Relaxed structures: In0.4375Ga0.5625Sb/In0.1875Al0.8125Sb on AlSb(001)

Each layer is strained to the substrate's lattice, and an alloy is one quasirandom cell.

A superlattice of the two layers (Al20Ga14In14Sb48), relaxed in r2SCAN:
96
Lattice="8.7186 0 0 0 8.7186 0 0 0 38.1247" pbc="T T T"
Ga 4.381 4.374 0.814
In 8.696 4.375 0.809
Ga 4.381 8.7 0.821
In 8.697 8.701 0.807
Sb 2.277 4.437 2.383
Sb 2.265 8.637 2.405
Sb 6.454 0.004 2.481
Sb 6.438 4.357 2.46
In 2.219 2.191 4.03
Ga 6.48 2.194 4.005
Ga 2.23 6.523 3.986
Ga 6.493 6.526 3.987
Sb 0 6.466 5.449
Sb 8.603 2.268 5.569
Sb 4.364 6.537 5.572
Sb 4.46 2.176 5.694
Ga 4.388 4.395 7.142
Ga 8.672 4.407 7.126
Ga 4.404 8.678 7.146
In 8.684 8.688 7.153
Sb 2.182 4.364 8.601
Sb 2.291 0.003 8.695
Sb 6.518 4.46 8.718
Sb 6.435 8.621 8.811
In 2.256 2.21 10.388
In 6.479 2.205 10.393
In 2.239 6.515 10.385
Ga 6.474 6.516 10.383
Sb 8.614 6.536 11.894
Sb 0.009 2.18 12.014
Sb 4.462 6.523 12.106
Sb 4.368 2.19 12.23
Ga 4.403 4.396 13.696
In 8.681 4.401 13.673
Ga 4.404 8.677 13.696
In 8.683 8.675 13.671
Sb 2.275 4.471 15.233
Sb 2.266 8.604 15.25
Sb 6.447 4.364 15.358
Sb 6.46 8.714 15.373
In 2.218 2.188 16.833
Ga 6.483 2.191 16.883
Ga 2.229 6.526 16.874
Ga 6.495 6.529 16.89
Sb 0.006 6.461 18.347
Sb 8.633 2.261 18.416
Sb 4.43 2.177 18.538
Sb 4.358 6.537 18.47
Al 4.371 4.374 20.03
Al 8.703 4.379 20.018
Al 4.373 8.7 20.031
In 8.706 8.701 20.025
Sb 2.188 4.361 21.563
Sb 6.528 4.38 21.593
Sb 2.273 8.717 21.643
Sb 6.445 8.702 21.673
Al 2.224 2.197 23.147
Al 6.494 2.198 23.151
Al 2.224 6.522 23.151
Al 6.494 6.523 23.184
Sb 0.001 2.181 24.597
Sb 0.008 6.538 24.61
Sb 4.358 2.19 24.771
Sb 4.35 6.529 24.784
In 0.003 0.003 26.335
Al 4.357 0.003 26.335
In 0.003 4.356 26.336
Al 4.357 4.356 26.331
Sb 2.263 0.001 27.983
Sb 6.456 0 27.979
Sb 2.274 4.357 27.965
Sb 6.445 4.358 27.962
Al 2.218 2.19 29.507
Al 6.501 2.19 29.507
Al 2.218 6.527 29.508
Al 6.501 6.527 29.508
Sb 0.002 2.261 30.99
Sb 0.001 6.457 30.994
Sb 4.358 2.179 31.098
Sb 4.359 6.539 31.103
In 0.004 0.002 32.644
Al 4.357 0.003 32.637
Al 0.004 4.356 32.637
Al 4.358 4.356 32.637
Sb 6.526 4.348 34.184
Sb 2.196 4.356 34.198
Sb 2.28 0.003 34.277
Sb 6.44 0.01 34.263
Al 6.493 6.521 35.741
Al 2.231 2.197 35.788
Al 6.49 2.197 35.783
Al 2.233 6.521 35.775
Sb 0 2.18 37.224
Sb 8.705 6.537 37.186
Sb 4.363 2.189 37.418
Sb 4.384 6.527 37.382
